Relaxed structures: F-43m CdSe(110) on P63/mmc MoS2(0001)

4 cells of CdSe(110) on 12 of MoS2(0001), with [001] along [11-20]; the film is strained by +3.9% and −4.6% in the plane and −0.5% along its normal. The learned potential PET-MAD placed the film on the substrate, for up to three pairs of terminations. DFT then relaxed up to 6 Å on each side of the interface, with the rest of the substrate held and the rest of the film rigid, and the same atoms of each slab alone.

The interface (44 Cd, 48 Mo, 96 S and 44 Se atoms), relaxed in r2SCAN+rVV10:
232
Lattice="-6.3495 0 0 0 -16.4966 0 0 0 60.48" pbc="T T F"
S -4.763 -15.579 6.963
S -1.589 -15.579 6.963
S -3.176 -12.829 6.963
S -0.001 -12.829 6.963
S -4.763 -10.08 6.963
S -1.589 -10.08 6.963
S -3.176 -7.33 6.963
S -0.001 -7.33 6.963
S -4.763 -4.581 6.963
S -1.589 -4.581 6.963
S -3.176 -1.832 6.963
S -0.001 -1.832 6.963
Mo -3.177 -14.663 8.518
Mo -0.002 -14.663 8.518
Mo -4.764 -11.914 8.518
Mo -1.59 -11.914 8.518
Mo -3.177 -9.164 8.518
Mo -0.002 -9.164 8.518
Mo -4.764 -6.415 8.518
Mo -1.59 -6.415 8.518
Mo -3.177 -3.666 8.518
Mo -0.002 -3.666 8.518
Mo -4.764 -0.916 8.518
Mo -1.59 -0.916 8.518
S -4.764 -15.578 10.074
S -1.589 -15.578 10.074
S -3.177 -12.829 10.074
S -0.002 -12.829 10.074
S -4.764 -10.079 10.074
S -1.589 -10.079 10.074
S -3.177 -7.33 10.074
S -0.002 -7.33 10.074
S -4.764 -4.58 10.074
S -1.589 -4.58 10.074
S -3.177 -1.831 10.074
S -0.002 -1.831 10.074
S -3.175 -14.664 13.124
S 0 -14.664 13.124
S -4.762 -11.914 13.124
S -1.587 -11.914 13.124
S -3.175 -9.165 13.124
S 0 -9.165 13.124
S -4.762 -6.415 13.124
S -1.587 -6.415 13.124
S -3.175 -3.666 13.124
S 0 -3.666 13.124
S -4.762 -0.916 13.124
S -1.587 -0.916 13.124
Mo -4.762 -15.58 14.679
Mo -1.587 -15.58 14.679
Mo -3.175 -12.831 14.679
Mo 0 -12.831 14.679
Mo -4.762 -10.081 14.679
Mo -1.587 -10.081 14.679
Mo -3.175 -7.332 14.679
Mo 0 -7.332 14.679
Mo -4.762 -4.582 14.679
Mo -1.587 -4.582 14.679
Mo -3.175 -1.833 14.679
Mo 0 -1.833 14.679
S -3.175 -14.664 16.235
S 0 -14.664 16.235
S -4.762 -11.914 16.235
S -1.587 -11.914 16.235
S -3.175 -9.165 16.235
S 0 -9.165 16.235
S -4.762 -6.415 16.235
S -1.587 -6.415 16.235
S -3.175 -3.666 16.235
S 0 -3.666 16.235
S -4.762 -0.916 16.235
S -1.587 -0.916 16.235
S -4.762 -15.58 19.325
S -1.587 -15.58 19.325
S -3.175 -12.831 19.325
S 0 -12.831 19.325
S -4.762 -10.081 19.325
S -1.587 -10.081 19.325
S -3.175 -7.332 19.325
S 0 -7.332 19.325
S -4.762 -4.582 19.325
S -1.587 -4.582 19.325
S -3.175 -1.833 19.325
S 0 -1.833 19.325
Mo -3.175 -14.664 20.88
Mo 0 -14.664 20.88
Mo -4.762 -11.914 20.88
Mo -1.587 -11.914 20.88
Mo -3.175 -9.165 20.88
Mo 0 -9.165 20.88
Mo -4.762 -6.415 20.88
Mo -1.587 -6.415 20.88
Mo -3.175 -3.666 20.88
Mo 0 -3.666 20.88
Mo -4.762 -0.916 20.88
Mo -1.587 -0.916 20.88
S -4.762 -15.58 22.436
S -1.587 -15.58 22.436
S -3.175 -12.831 22.436
S 0 -12.831 22.436
S -4.762 -10.081 22.436
S -1.587 -10.081 22.436
S -3.175 -7.332 22.436
S 0 -7.332 22.436
S -4.762 -4.582 22.436
S -1.587 -4.582 22.436
S -3.175 -1.833 22.436
S 0 -1.833 22.436
S -3.179 -14.666 25.476
S -0.003 -14.666 25.479
S -4.761 -11.91 25.488
S -1.586 -11.912 25.487
S -6.347 -9.175 25.496
S -3.171 -9.172 25.495
S -4.755 -6.416 25.483
S -1.582 -6.416 25.477
S -6.346 -3.663 25.494
S -3.174 -3.663 25.492
S -4.762 -0.929 25.495
S -1.588 -0.922 25.496
Mo -4.765 -15.586 27.032
Mo -1.591 -15.576 27.036
Mo -6.346 -12.834 27.036
Mo -3.177 -12.833 27.036
Mo -6.343 -7.334 27.033
Mo -3.168 -7.333 27.037
Mo -4.759 -4.587 27.044
Mo -1.585 -4.584 27.039
Mo -4.758 -10.085 27.054
Mo -1.586 -10.085 27.054
Mo -6.349 -1.834 27.055
Mo -3.174 -1.835 27.056
S -6.347 -14.667 28.591
S -3.187 -14.666 28.578
S -4.761 -11.923 28.607
S -1.584 -11.932 28.587
S -6.347 -9.161 28.609
S -3.171 -9.159 28.605
S -4.757 -6.421 28.601
S -1.574 -6.418 28.565
S -6.347 -3.676 28.608
S -3.175 -3.677 28.601
S -4.762 -0.913 28.613
S -1.586 -0.9 28.597
Se -1.91 -14.752 31.706
Se -1.982 -10.629 31.702
Se -1.966 -2.371 31.686
Se -2.053 -6.505 31.758
Cd -0.581 -12.665 32.384
Cd -0.637 -8.552 32.368
Cd -0.634 -4.456 32.359
Cd -0.569 -0.335 32.38
Cd -3.327 -14.755 33.892
Cd -3.356 -10.617 33.914
Cd -3.348 -2.395 33.898
Cd -3.388 -6.507 33.988
Se -5.026 -4.435 34.046
Se -4.981 -12.696 34.066
Se -5.03 -8.575 34.053
Se -4.975 -0.32 34.069
Se -1.862 -14.764 36.133
Se -1.868 -10.647 36.134
Se -1.87 -2.385 36.129
Cd -0.215 -12.707 36.196
Cd -0.224 -8.59 36.204
Se -1.852 -6.512 36.157
Cd -0.22 -4.437 36.199
Cd -0.216 -0.327 36.195
Cd -3.367 -14.766 38.31
Se -5.005 -12.704 38.309
Cd -3.367 -10.642 38.31
Se -5.005 -8.58 38.309
Cd -3.367 -6.518 38.31
Se -5.005 -4.456 38.309
Cd -3.367 -2.394 38.31
Se -5.005 -0.332 38.309
Se -1.83 -14.766 40.459
Cd -0.192 -12.704 40.46
Se -1.83 -10.642 40.459
Cd -0.192 -8.58 40.46
Se -1.83 -6.518 40.459
Cd -0.192 -4.456 40.46
Se -1.83 -2.394 40.459
Cd -0.192 -0.332 40.46
Cd -3.367 -14.766 42.611
Se -5.005 -12.704 42.609
Cd -3.367 -10.642 42.611
Se -5.005 -8.58 42.609
Cd -3.367 -6.518 42.611
Se -5.005 -4.456 42.609
Cd -3.367 -2.394 42.611
Se -5.005 -0.332 42.609
Se -1.83 -14.766 44.759
Cd -0.192 -12.704 44.761
Se -1.83 -10.642 44.759
Cd -0.192 -8.58 44.761
Se -1.83 -6.518 44.759
Cd -0.192 -4.456 44.761
Se -1.83 -2.394 44.759
Cd -0.192 -0.332 44.761
Cd -3.367 -14.766 46.911
Se -5.005 -12.704 46.909
Cd -3.367 -10.642 46.911
Se -5.005 -8.58 46.909
Cd -3.367 -6.518 46.911
Se -5.005 -4.456 46.909
Cd -3.367 -2.394 46.911
Se -5.005 -0.332 46.909
Cd -0.239 -12.696 48.996
Cd -0.239 -8.572 48.996
Cd -0.239 -4.447 48.996
Cd -0.239 -0.323 48.996
Se -1.879 -14.757 49.099
Se -1.879 -10.633 49.099
Se -1.879 -6.509 49.099
Se -1.879 -2.385 49.099
Se -5.018 -12.688 51.136
Se -5.018 -8.563 51.136
Se -5.018 -4.439 51.136
Se -5.018 -0.315 51.136
Cd -3.376 -14.749 51.338
Cd -3.376 -10.625 51.338
Cd -3.376 -6.501 51.338
Cd -3.376 -2.377 51.338
Cd -0.664 -12.685 52.765
Cd -0.664 -8.561 52.765
Cd -0.664 -4.437 52.765
Cd -0.664 -0.312 52.765
Se -1.98 -14.747 53.542
Se -1.98 -10.623 53.542
Se -1.98 -6.499 53.542
Se -1.98 -2.375 53.542

The strained slab of F-43m CdSe(110) alone (44 Cd and 44 Se atoms), relaxed in r2SCAN+rVV10:
88
Lattice="-6.3495 0 0 0 -16.4966 0 0 0 35.84" pbc="T T F"
Se -1.983 -14.76 6.989
Se -1.982 -10.635 6.989
Se -1.983 -6.51 6.989
Se -1.983 -2.387 6.988
Cd -0.666 -12.697 7.766
Cd -0.667 -8.572 7.766
Cd -0.666 -4.448 7.766
Cd -0.666 -0.324 7.766
Cd -3.379 -14.761 9.192
Cd -3.379 -10.636 9.191
Cd -3.379 -6.512 9.192
Cd -3.379 -2.388 9.191
Se -5.019 -12.7 9.396
Se -5.019 -8.575 9.396
Se -5.019 -4.451 9.395
Se -5.019 -0.327 9.396
Se -1.881 -14.769 11.43
Se -1.881 -10.645 11.429
Se -1.881 -6.521 11.43
Se -1.881 -2.397 11.43
Cd -0.241 -12.708 11.533
Cd -0.241 -8.583 11.534
Cd -0.241 -4.459 11.533
Cd -0.241 -0.335 11.534
Cd -3.367 -14.778 13.621
Se -5.005 -12.716 13.619
Cd -3.367 -10.654 13.621
Se -5.005 -8.592 13.619
Cd -3.367 -6.53 13.621
Se -5.005 -4.468 13.619
Cd -3.367 -2.406 13.621
Se -5.005 -0.344 13.619
Se -1.83 -14.778 15.769
Cd -0.192 -12.716 15.771
Se -1.83 -10.654 15.769
Cd -0.192 -8.592 15.771
Se -1.83 -6.53 15.769
Cd -0.192 -4.468 15.771
Se -1.83 -2.406 15.769
Cd -0.192 -0.344 15.771
Cd -3.367 -14.778 17.921
Se -5.005 -12.716 17.919
Cd -3.367 -10.654 17.921
Se -5.005 -8.592 17.919
Cd -3.367 -6.53 17.921
Se -5.005 -4.468 17.919
Cd -3.367 -2.406 17.921
Se -5.005 -0.344 17.919
Se -1.83 -14.778 20.07
Cd -0.192 -12.716 20.071
Se -1.83 -10.654 20.07
Cd -0.192 -8.592 20.071
Se -1.83 -6.53 20.07
Cd -0.192 -4.468 20.071
Se -1.83 -2.406 20.07
Cd -0.192 -0.344 20.071
Cd -3.367 -14.778 22.221
Se -5.005 -12.716 22.22
Cd -3.367 -10.654 22.221
Se -5.005 -8.592 22.22
Cd -3.367 -6.53 22.221
Se -5.005 -4.468 22.22
Cd -3.367 -2.406 22.221
Se -5.005 -0.344 22.22
Cd -0.239 -12.708 24.306
Cd -0.239 -8.584 24.306
Cd -0.239 -4.46 24.306
Cd -0.239 -0.335 24.306
Se -1.879 -14.77 24.41
Se -1.879 -10.645 24.41
Se -1.879 -6.521 24.41
Se -1.879 -2.397 24.41
Se -5.018 -12.7 26.446
Se -5.018 -8.576 26.446
Se -5.018 -4.451 26.446
Se -5.018 -0.327 26.446
Cd -3.376 -14.761 26.648
Cd -3.376 -10.637 26.648
Cd -3.376 -6.513 26.648
Cd -3.376 -2.389 26.648
Cd -0.664 -12.697 28.076
Cd -0.664 -8.573 28.076
Cd -0.664 -4.449 28.076
Cd -0.664 -0.324 28.076
Se -1.98 -14.759 28.852
Se -1.98 -10.635 28.852
Se -1.98 -6.511 28.852
Se -1.98 -2.387 28.852
